Relaxed structures from a DFT study of an As vacancy near the interface of Al2O3 on cation-terminated In0.5Ga0.5As(001)

They can include metastable forms and reference structures, such as a clean host or a free molecule. Learned potentials proposed many of the starting structures, and made any amorphous part.

A periodic cell (Al58As47Ga28H2In28O98, charge -3), relaxed in r2SCAN:
261
Lattice="11.849 0 0 0 11.7451 0 0.4268 0.5867 31.418" pbc="T T T"
Ga 9.109 3.174 0.039
In 6.677 5.788 0.074
In 0.56 0.072 0.187
O 7.912 10.598 0.192
Ga 2.755 3.375 0.312
In 11.445 6.67 0.327
In 6.102 0.01 0.533
Ga 3.147 9.225 1.012
Ga 8.917 9.207 0.962
As 7.639 1.894 1.53
As 4.418 4.862 1.511
As 10.304 4.699 1.63
As 1.628 7.525 1.832
As 1.765 1.698 1.859
As 7.347 7.564 1.936
As 10.572 10.771 1.854
As 4.746 10.501 2.35
In 5.922 3.311 3.036
Ga 8.911 0.367 3.066
In 0.072 3.218 3.139
Ga 8.866 6.091 3.146
Ga 3.201 6.202 3.271
In 0.12 9.138 3.318
Ga 3.117 0.319 3.368
In 7.292 10.41 4.299
As 4.54 7.881 4.514
As 10.249 1.814 4.631
As 1.709 4.691 4.612
As 10.347 7.493 4.611
As 4.419 1.891 4.725
As 7.517 4.661 4.666
As 1.708 10.58 4.804
Ga 8.751 8.872 5.896
In 5.871 6.22 6.014
In 5.9 0.199 6.062
In 11.811 0.289 6.101
Ga 8.879 3.204 6.118
Ga 2.979 3.254 6.13
In 0.094 6.1 6.099
Ga 3.071 9.004 6.129
As 10.151 10.474 7.451
As 1.613 1.738 7.594
As 7.517 1.7 7.578
As 4.354 4.714 7.592
As 10.283 4.665 7.589
As 7.53 7.533 7.612
As 1.626 7.61 7.618
As 4.314 10.561 7.657
Ga 8.913 0.231 8.985
In 5.955 3.214 9.017
Ga 8.912 6.113 9.048
In 5.961 9.081 9.023
In 11.796 9.099 8.966
Ga 2.948 0.257 9.071
In 11.869 3.196 9.056
Ga 2.991 6.146 9.052
As 10.276 1.694 10.53
As 4.347 1.752 10.522
As 1.614 4.696 10.538
As 4.376 7.587 10.542
As 10.286 7.589 10.532
As 1.55 10.531 10.524
As 7.57 10.526 10.531
As 7.56 4.662 10.55
Ga 2.943 9.042 11.916
In 5.998 0.306 11.953
In 11.862 0.251 12.037
Ga 2.987 3.229 11.955
Ga 8.938 3.202 11.97
In 5.993 6.147 12.028
In 11.889 6.155 12.032
Ga 8.913 9.036 11.978
As 4.346 10.512 13.319
As 1.611 1.812 13.456
As 7.584 1.791 13.473
As 10.317 4.638 13.519
As 4.368 4.655 13.471
As 1.627 7.639 13.533
As 10.254 10.478 13.49
As 7.613 7.58 13.557
Ga 3.035 0.274 14.717
In 5.947 9.144 14.846
Ga 8.946 0.288 14.874
Ga 3.017 6.122 14.911
In 5.934 3.191 14.972
Ga 8.98 6.06 15.035
In 11.772 8.993 15.031
In 11.905 3.224 15.066
As 1.578 10.701 16.197
As 4.469 1.469 16.319
As 7.426 10.75 16.3
As 4.474 7.57 16.361
As 10.342 1.589 16.479
As 7.606 4.536 16.517
As 1.745 4.707 16.484
As 10.356 7.432 16.668
Ga 2.884 9.063 17.389
Ga 8.742 9.109 17.482
Ga 3.065 2.919 17.621
In 6.392 6.453 17.778
In 0.41 0.506 17.992
Ga 8.861 2.834 17.982
O 1.534 7.997 18.161
In 6.082 0.403 18.253
In 0.472 6.193 18.292
O 7.374 8.159 18.396
O 1.625 2.126 18.594
O 7.856 1.497 18.921
O 4.342 3.332 18.944
H 9.629 3.711 19.011
O 2.829 10.028 19.085
O 8.764 10.162 19.115
O 3.399 6.024 19.513
O 4.356 0.703 19.605
Al 1.383 8.988 19.59
O 5.738 10.239 19.691
O 0.746 4.629 19.772
Al 4.605 4.838 19.785
O 6.096 5.83 19.79
Al 7.236 9.298 19.759
O 11.536 9.346 19.846
O 11.684 11.771 19.937
Al 1.178 2.963 20.078
Al 10.216 10.643 20.115
Al 4.062 10.788 20.142
O 11.819 6.967 20.478
Al 4.406 2.249 20.577
Al 8.044 1.479 20.738
O 11.499 2.506 20.842
O 6.308 2.216 20.894
Al 3.133 6.815 20.997
O 2.303 8.324 20.952
O 9.609 0.492 21.102
O 2.63 2.934 21.095
O 7.234 8.209 21.198
Al 0.49 5.52 21.255
Al 11.047 8.35 21.345
O 4.783 4.029 21.377
Al 6.234 6.712 21.358
O 9.625 9.54 21.402
O 8.608 3.097 21.506
Al 11.471 0.835 21.613
O 3.226 10.625 21.8
Al 6.75 3.691 21.914
O 7.384 11.93 21.913
Al 10.333 3.289 21.971
O 2.159 5.664 21.991
O 4.588 6.933 21.983
O 4.345 1.2 22.177
O 10.994 4.919 22.247
O 1.288 0.931 22.391
Al 3.107 4.085 22.445
O 6.964 5.442 22.362
O 9.943 7.398 22.477
Al 8.537 8.553 22.495
O 0.384 9.051 22.53
Al 2.2 9.252 22.476
Al 6.025 1.083 22.617
Al 9.031 11.49 22.797
Al 2.912 12.111 22.832
O 10.917 11.431 22.994
O 11.049 2.342 23.287
O 6.568 2.688 23.355
Al 10.315 6.043 23.515
O 1.645 3.75 23.613
O 2.93 8.111 23.641
O 4.203 4.753 23.704
O 8.601 9.964 23.659
Al 1.072 2.064 23.801
Al 3.847 6.563 23.822
O 7.662 7.687 23.834
Al 11.854 10.231 23.821
O 8.903 1.146 23.948
Al 7.292 5.996 24.059
O 1.84 10.337 24.072
O 8.982 5.176 24.244
O 2.842 1.293 24.365
O 6.231 12.194 24.37
O 11.798 6.365 24.453
Al 7.395 1.763 24.589
Al 1.223 5.108 24.744
O 5.341 6.832 24.712
Al 10.347 1.695 24.948
Al 8.226 8.944 25.098
Al 2.45 8.983 25.115
O 12.133 1.431 25.24
O 2.665 5.959 25.238
O 11.069 9.565 25.238
Al 5.075 4.633 25.258
O 6.829 4.782 25.251
O 6.406 9.549 25.375
O 9.534 7.567 25.554
Al 8.579 4.152 25.736
Al 11.454 7.775 25.732
O 10.299 3.38 25.824
Al 3.747 1.455 25.899
Al 5.452 8.167 25.896
Al 6.14 11.227 25.869
O 7.909 2.518 26.023
O 4.672 3.02 25.97
O 1.29 8.334 26.238
O 3.778 8.741 26.227
O 9.797 0.507 26.308
O 1.091 4.296 26.319
O 4.622 11.789 26.519
O 8.64 9.715 26.678
Al 10.337 10.514 26.713
Al 0.803 1.035 26.847
O 4.557 5.373 26.891
Al 2.666 5.105 27.041
O 2.45 1.485 27.129
Al 11.486 3.659 27.137
O 11.189 6.569 27.077
Al 9.422 6.675 27.078
O 6.616 7.477 27.07
O 12.176 11.155 27.057
O 7.009 12.06 27.209
O 8.729 5.089 27.25
Al 8.504 1.315 27.423
Al 2.668 8.098 27.641
Al 4.894 3.664 27.761
O 11.601 2.041 27.874
O 1.963 6.459 27.984
Al 7.664 8.88 28.04
O 3.148 3.805 28.211
Al 5.638 6.362 28.154
O 10.871 9.463 28.208
O 4.216 7.566 28.448
O 6.059 9.726 28.383
Al 5.485 12.079 28.393
O 4.959 2.074 28.454
O 8.633 2.72 28.507
O 6.257 4.655 28.49
Al 12.156 6.217 28.494
O 8.904 7.515 28.467
Al 0.461 10.367 28.606
Al 7.997 4.29 28.738
O 11.821 4.494 28.712
O 2.051 9.51 28.748
Al 3.134 1.932 28.786
O 9.34 12.134 28.895
O 3.766 11.878 29.143
Al 10.791 1.3 29.311
Al 10.019 8.512 29.486
Al 5.262 8.591 29.454
O 8.479 9.582 29.48
O 6.281 7.165 29.729
O 11.5 7.244 29.692
O 11.923 11.687 29.742
O 1.751 2.102 29.903
Al 3.109 10.475 29.864
Al 8.169 11.229 29.869
O 6.575 12.012 29.853
Al 0.711 3.528 30.071
O 8.414 4.865 30.38
O 10.958 2.657 30.545
O 4.304 9.405 30.644
H 4.146 3.247 30.711
O 1.573 4.658 31.068
O 10.412 8.802 31.21
O 2.347 10.838 31.387

A periodic cell (Al58As47Ga28H2In28O98, charge -2, net moment 1 μB), relaxed in r2SCAN:
261
Lattice="11.849 0 0 0 11.7451 0 0.4268 0.5867 31.418" pbc="T T T"
Ga 9.108 3.188 0.027
In 6.647 5.807 0.089
In 0.565 0.09 0.174
O 7.917 10.617 0.182
Ga 2.747 3.38 0.298
In 11.445 6.664 0.312
In 6.113 0.036 0.508
Ga 8.946 9.237 0.937
Ga 3.132 9.198 1.006
As 7.635 1.907 1.521
As 4.411 4.864 1.518
As 10.286 4.719 1.638
As 1.611 7.515 1.845
As 1.764 1.707 1.86
As 10.567 10.8 1.869
As 7.388 7.627 1.963
As 4.72 10.539 2.313
In 5.942 3.326 3.02
Ga 8.834 0.336 3.076
In 0.044 3.207 3.131
Ga 8.87 6.12 3.169
Ga 3.194 6.195 3.274
In 0.113 9.155 3.309
Ga 3.095 0.323 3.376
In 7.13 10.172 4.042
As 4.54 7.866 4.519
As 10.219 1.786 4.614
As 1.704 4.665 4.607
As 10.306 7.562 4.635
As 4.464 1.86 4.698
As 7.521 4.668 4.666
As 1.711 10.572 4.805
In 5.862 6.202 6.019
Ga 8.698 8.905 5.999
In 5.962 0.182 6.076
In 11.803 0.285 6.084
Ga 2.996 3.223 6.144
Ga 8.897 3.207 6.104
In 0.083 6.112 6.094
Ga 3.073 8.99 6.126
As 10.152 10.475 7.456
As 1.615 1.716 7.584
As 7.556 1.684 7.567
As 4.357 4.695 7.592
As 10.294 4.656 7.581
As 7.502 7.503 7.64
As 1.634 7.596 7.612
As 4.351 10.53 7.633
Ga 8.926 0.218 9.012
In 5.953 3.185 9.012
In 11.799 9.071 8.969
Ga 2.973 0.247 9.055
In 11.882 3.186 9.056
Ga 2.991 6.128 9.057
Ga 8.929 6.093 9.057
In 5.956 9.059 9.065
As 4.354 1.732 10.52
As 10.292 1.684 10.529
As 7.566 4.636 10.534
As 1.618 4.683 10.538
As 10.29 7.573 10.535
As 1.567 10.517 10.498
As 7.575 10.516 10.54
As 4.37 7.561 10.552
Ga 2.942 9.028 11.921
In 11.883 0.236 12.031
In 6.003 0.294 11.97
Ga 2.992 3.216 11.958
Ga 8.946 3.188 11.975
In 6.003 6.121 12.03
In 11.895 6.14 12.042
Ga 8.92 9.024 11.988
As 4.346 10.497 13.319
As 1.618 1.8 13.454
As 7.59 1.782 13.474
As 4.375 4.639 13.47
As 10.32 4.625 13.518
As 1.628 7.63 13.534
As 10.27 10.467 13.481
As 7.616 7.565 13.551
Ga 3.041 12.009 14.721
In 5.952 9.131 14.849
Ga 3.024 6.113 14.911
Ga 8.957 12.02 14.871
In 5.939 3.181 14.982
Ga 8.986 6.05 15.038
In 11.777 8.985 15.04
In 11.908 3.212 15.07
As 1.583 10.694 16.197
As 4.473 1.458 16.322
As 7.431 10.744 16.293
As 4.478 7.56 16.36
As 10.347 1.575 16.476
As 7.612 4.531 16.517
As 1.749 4.7 16.479
As 10.36 7.424 16.668
Ga 2.89 9.057 17.392
Ga 8.746 9.105 17.481
Ga 3.069 2.912 17.623
In 6.399 6.448 17.781
In 0.418 0.499 17.997
Ga 8.866 2.821 17.981
O 1.534 7.997 18.158
In 6.086 0.394 18.262
In 0.484 6.188 18.296
O 7.375 8.158 18.392
O 1.626 2.125 18.592
O 7.858 1.49 18.919
O 4.344 3.333 18.941
H 9.64 3.7 19.003
O 2.833 10.024 19.082
O 8.766 10.161 19.11
O 3.398 6.026 19.51
O 4.354 0.704 19.603
Al 1.382 8.986 19.59
O 5.744 10.246 19.682
O 0.75 4.628 19.77
Al 4.604 4.838 19.784
O 6.095 5.831 19.789
Al 7.24 9.298 19.757
O 11.536 9.346 19.841
O 11.686 11.771 19.938
Al 1.18 2.961 20.078
Al 10.217 10.643 20.115
Al 4.062 10.789 20.142
O 11.823 6.968 20.474
Al 4.408 2.249 20.578
Al 8.045 1.479 20.739
O 11.501 2.506 20.84
O 6.31 2.215 20.891
Al 3.135 6.817 20.996
O 2.303 8.325 20.952
O 9.61 0.492 21.101
O 2.633 2.936 21.094
O 7.233 8.211 21.195
Al 0.495 5.521 21.253
Al 11.047 8.35 21.342
O 4.787 4.03 21.375
Al 6.235 6.714 21.357
O 9.624 9.54 21.399
O 8.609 3.098 21.501
Al 11.47 0.838 21.615
O 3.226 10.627 21.799
Al 6.75 3.693 21.91
O 7.385 11.933 21.916
Al 10.334 3.291 21.967
O 2.162 5.667 21.991
O 4.589 6.937 21.983
O 4.346 1.2 22.176
O 10.998 4.92 22.243
O 1.289 0.933 22.392
Al 3.11 4.086 22.445
O 6.97 5.443 22.358
O 9.942 7.399 22.476
Al 8.536 8.555 22.494
O 0.382 9.054 22.529
Al 2.199 9.254 22.476
Al 6.026 1.086 22.619
Al 9.029 11.495 22.799
Al 2.912 12.112 22.832
O 10.915 11.435 22.997
O 11.049 2.344 23.285
O 6.57 2.693 23.353
Al 10.322 6.043 23.509
O 1.646 3.754 23.614
O 2.927 8.113 23.643
O 4.203 4.759 23.702
O 8.6 9.966 23.659
Al 1.073 2.068 23.8
Al 3.843 6.567 23.817
O 7.655 7.689 23.833
Al 11.854 10.234 23.819
O 8.901 1.151 23.953
Al 7.311 5.992 24.05
O 1.839 10.341 24.071
O 8.991 5.177 24.244
O 6.229 0.457 24.376
O 2.844 1.297 24.367
O 11.8 6.37 24.453
Al 7.393 1.773 24.591
Al 1.223 5.111 24.744
O 5.327 6.828 24.726
Al 10.348 1.7 24.945
Al 8.223 8.949 25.096
Al 2.448 8.989 25.116
O 12.133 1.441 25.242
O 2.666 5.958 25.244
O 11.069 9.572 25.24
Al 5.075 4.664 25.261
O 6.833 4.793 25.251
O 6.402 9.555 25.38
O 9.528 7.576 25.554
Al 8.578 4.158 25.738
Al 11.452 7.782 25.728
O 10.295 3.382 25.827
Al 3.75 1.471 25.897
Al 5.446 8.171 25.896
Al 6.141 11.235 25.873
O 7.902 2.526 26.031
O 4.669 3.042 25.975
O 1.288 8.341 26.242
O 3.775 8.75 26.233
O 9.798 0.517 26.312
O 1.088 4.304 26.322
O 4.627 11.807 26.531
O 8.638 9.722 26.679
Al 10.335 10.523 26.71
Al 0.804 1.045 26.846
O 4.556 5.387 26.905
Al 2.664 5.114 27.039
O 2.451 1.495 27.131
Al 11.483 3.666 27.135
O 11.184 6.577 27.074
Al 9.418 6.682 27.075
O 6.606 7.49 27.084
O 12.175 11.166 27.064
O 7.012 12.067 27.216
O 8.727 5.095 27.254
Al 8.503 1.329 27.422
Al 2.664 8.108 27.642
Al 4.891 3.677 27.762
O 11.607 2.051 27.883
O 1.963 6.467 27.988
Al 7.661 8.888 28.037
O 3.143 3.816 28.219
Al 5.63 6.372 28.161
O 10.869 9.473 28.211
O 6.06 9.742 28.395
Al 5.478 12.092 28.384
O 4.957 2.088 28.462
O 8.636 2.731 28.522
O 6.254 4.667 28.503
Al 12.154 6.224 28.483
O 8.9 7.52 28.466
O 4.21 7.579 28.461
Al 0.456 10.379 28.61
Al 7.994 4.303 28.742
O 11.817 4.504 28.713
Al 3.131 1.944 28.783
O 2.046 9.521 28.759
O 9.337 12.142 28.895
O 3.762 11.891 29.153
Al 10.782 1.313 29.309
Al 10.017 8.517 29.478
Al 5.258 8.606 29.456
O 8.476 9.584 29.486
O 6.274 7.18 29.746
O 11.496 7.243 29.688
O 11.916 11.699 29.754
O 1.756 2.115 29.917
Al 3.104 10.486 29.868
Al 8.163 11.234 29.854
O 6.569 12.022 29.851
Al 0.707 3.54 30.064
O 8.403 4.887 30.392
O 10.955 2.67 30.55
H 4.156 3.264 30.714
O 4.3 9.414 30.654
O 1.561 4.665 31.081
O 10.422 8.807 31.203
O 2.348 10.843 31.402

A periodic cell (Al58As47Ga28H2In28O98, charge -1), relaxed in r2SCAN:
261
Lattice="11.849 0 0 0 11.7451 0 0.4268 0.5867 31.418" pbc="T T T"
In 0.5 0.147 0.063
Ga 9.119 3.215 0.073
In 6.596 5.717 0.057
O 7.877 10.633 0.146
Ga 2.687 3.37 0.292
In 11.404 6.657 0.308
In 6.1 0.053 0.469
Ga 2.88 9.181 0.872
Ga 8.891 9.264 0.902
As 4.381 4.806 1.543
As 7.592 1.926 1.581
As 10.219 4.78 1.695
As 1.681 1.705 1.851
As 1.507 7.505 1.882
As 7.408 7.596 1.904
As 10.544 10.756 1.875
As 4.375 10.653 1.999
Ga 9.294 0.75 2.894
In 0.073 3.301 3.119
In 5.84 3.281 3.151
Ga 3.1 6.109 3.233
Ga 8.84 6.179 3.293
Ga 3.06 0.408 3.413
In 0.057 9.141 3.42
In 6.129 9.343 3.547
As 10.342 1.867 4.743
As 1.699 4.636 4.687
As 7.515 4.645 4.699
As 4.379 7.659 4.678
As 4.667 1.6 4.816
As 10.144 7.736 4.782
As 1.744 10.552 4.803
In 6.627 11.218 5.919
Ga 3.145 3.122 6.123
In 11.875 6.171 6.113
In 11.926 0.271 6.165
Ga 8.866 3.204 6.198
In 5.962 6.176 6.154
Ga 3.076 9.038 6.242
Ga 8.741 9.3 6.351
As 7.565 1.55 7.508
As 1.719 1.727 7.613
As 4.414 4.642 7.62
As 10.325 4.641 7.609
As 1.668 7.561 7.643
As 4.539 10.533 7.556
As 7.583 7.559 7.706
As 10.394 10.558 7.707
Ga 3.128 0.241 9.021
In 6.034 3.106 8.995
Ga 9.002 0.293 9.093
In 11.948 3.181 9.079
Ga 3.046 6.088 9.08
Ga 8.982 6.086 9.099
In 5.97 9.033 9.146
In 11.96 9.039 9.128
As 4.436 1.714 10.543
As 7.617 4.597 10.529
As 1.735 10.533 10.53
As 10.371 1.715 10.591
As 1.669 4.671 10.565
As 4.405 7.519 10.594
As 10.345 7.555 10.578
As 7.634 10.518 10.553
In 6.073 0.275 12.008
Ga 3.05 3.196 11.974
Ga 9.005 3.2 12.018
In 6.063 6.081 12.043
Ga 3.026 9.015 11.978
Ga 8.966 9.024 12.011
In 11.974 11.965 12.04
In 11.948 6.123 12.085
As 4.419 10.486 13.359
As 1.676 1.792 13.473
As 7.644 1.784 13.496
As 4.424 4.622 13.484
As 10.336 10.462 13.48
As 10.368 4.622 13.554
As 1.676 7.626 13.558
As 7.661 7.55 13.555
Ga 3.091 11.995 14.74
Ga 3.069 6.101 14.923
In 6.01 9.11 14.881
Ga 9.012 12.011 14.877
In 5.983 3.17 15.005
In 11.949 3.191 15.093
Ga 9.026 6.052 15.058
In 11.815 8.977 15.062
As 1.617 10.692 16.206
As 4.505 1.456 16.335
As 7.476 10.746 16.296
As 4.509 7.549 16.377
As 10.38 1.562 16.492
As 7.652 4.53 16.527
As 1.781 4.696 16.481
As 10.385 7.426 16.683
Ga 2.913 9.048 17.402
Ga 8.773 9.108 17.497
Ga 3.083 2.906 17.624
In 6.432 6.44 17.789
In 0.441 0.481 18.018
Ga 8.89 2.813 17.991
O 1.54 7.998 18.151
In 6.098 0.39 18.269
In 0.504 6.184 18.288
O 7.395 8.159 18.394
O 1.635 2.123 18.587
O 7.862 1.495 18.923
O 4.35 3.337 18.941
H 9.666 3.689 19.012
O 2.832 10.023 19.084
O 8.765 10.171 19.119
O 3.388 6.03 19.51
O 4.352 0.708 19.601
Al 1.372 8.986 19.582
O 5.745 10.254 19.668
O 0.749 4.633 19.761
Al 4.598 4.846 19.782
O 6.089 5.838 19.79
Al 7.241 9.303 19.753
O 11.523 9.347 19.83
O 11.684 11.773 19.956
Al 1.176 2.964 20.068
Al 10.213 10.653 20.123
Al 4.059 10.793 20.139
O 11.818 6.973 20.472
Al 4.4 2.254 20.572
Al 8.038 1.486 20.742
O 11.493 2.513 20.82
O 6.301 2.218 20.896
O 2.289 8.329 20.948
Al 3.126 6.824 20.994
O 9.602 0.504 21.112
O 2.625 2.941 21.088
Al 0.49 5.525 21.244
O 7.225 8.222 21.194
Al 11.036 8.353 21.335
O 4.779 4.037 21.372
Al 6.227 6.726 21.355
O 9.622 9.553 21.41
O 8.595 3.11 21.497
Al 11.455 0.855 21.628
O 3.221 10.629 21.796
Al 10.325 3.296 21.942
Al 6.738 3.703 21.906
O 7.372 11.938 21.917
O 2.154 5.671 21.99
O 4.58 6.944 21.982
O 4.333 1.211 22.173
O 10.991 4.92 22.229
O 1.279 0.934 22.386
Al 3.101 4.089 22.436
O 6.957 5.453 22.355
O 9.925 7.403 22.469
Al 8.525 8.567 22.494
O 0.365 9.064 22.524
Al 2.183 9.261 22.465
Al 6.014 1.101 22.608
Al 9.008 11.508 22.805
Al 2.902 12.115 22.82
O 10.891 11.453 23.025
O 11.04 2.332 23.251
O 6.55 2.709 23.356
Al 10.311 6.04 23.486
O 1.636 3.757 23.608
O 2.909 8.113 23.63
O 4.189 4.764 23.696
O 8.578 9.978 23.666
Al 1.071 2.069 23.793
Al 3.833 6.572 23.804
O 7.632 7.701 23.829
Al 11.832 10.238 23.82
O 8.864 1.181 23.948
Al 7.299 6.003 24.042
O 1.82 10.348 24.064
O 8.977 5.187 24.23
O 6.198 0.471 24.373
O 2.827 1.299 24.357
O 11.78 6.368 24.443
Al 7.357 1.79 24.603
Al 1.213 5.116 24.731
O 5.308 6.824 24.732
Al 10.34 1.692 24.903
Al 2.428 8.994 25.094
Al 8.197 8.953 25.096
O 12.119 1.452 25.233
Al 5.065 4.664 25.246
O 6.826 4.798 25.245
O 2.658 5.955 25.25
O 11.044 9.57 25.241
O 6.375 9.554 25.386
O 9.497 7.577 25.553
Al 8.566 4.156 25.706
Al 11.427 7.781 25.707
O 10.269 3.374 25.779
Al 3.718 1.473 25.886
Al 5.417 8.17 25.899
Al 6.099 11.235 25.851
O 4.655 3.036 25.962
O 7.858 2.535 26.064
O 1.268 8.325 26.205
O 3.75 8.77 26.214
O 9.771 0.509 26.272
O 1.062 4.315 26.312
O 4.591 11.808 26.534
O 8.607 9.714 26.693
Al 10.305 10.52 26.709
Al 0.761 1.062 26.848
O 4.557 5.372 26.906
Al 2.643 5.121 27.03
O 2.418 1.503 27.124
Al 11.442 3.688 27.098
O 11.161 6.592 27.066
Al 9.396 6.675 27.065
O 6.592 7.484 27.083
O 12.114 11.188 27.074
O 8.753 5.06 27.243
O 6.968 12.063 27.197
Al 8.483 1.285 27.367
Al 2.617 8.111 27.599
Al 4.886 3.67 27.737
O 11.568 2.088 27.866
O 1.932 6.469 27.985
Al 7.629 8.86 28.037
Al 5.625 6.343 28.14
O 3.133 3.822 28.209
O 10.823 9.481 28.234
O 4.18 7.568 28.403
O 6.038 9.726 28.426
Al 5.433 12.098 28.358
O 4.935 2.092 28.459
O 8.84 2.679 28.521
O 6.299 4.618 28.462
Al 12.124 6.236 28.474
O 8.872 7.491 28.469
Al 12.22 10.439 28.64
Al 8.047 4.234 28.711
O 11.774 4.519 28.693
O 1.969 9.537 28.679
Al 3.105 1.966 28.763
O 9.254 12.068 28.823
O 3.725 11.907 29.149
Al 10.569 1.446 29.233
Al 5.194 8.574 29.438
Al 9.982 8.501 29.481
O 8.421 9.529 29.52
O 6.196 7.132 29.749
O 11.447 7.227 29.698
O 11.757 11.804 29.73
Al 3.031 10.478 29.764
Al 8.096 11.191 29.808
O 6.532 12.039 29.828
O 1.733 2.148 29.905
Al 0.666 3.563 30.033
O 8.39 4.794 30.384
O 10.911 2.714 30.571
O 4.169 9.379 30.592
H 4.114 3.265 30.72
O 1.508 4.679 31.076
O 10.391 8.818 31.216
O 2.105 10.77 31.226
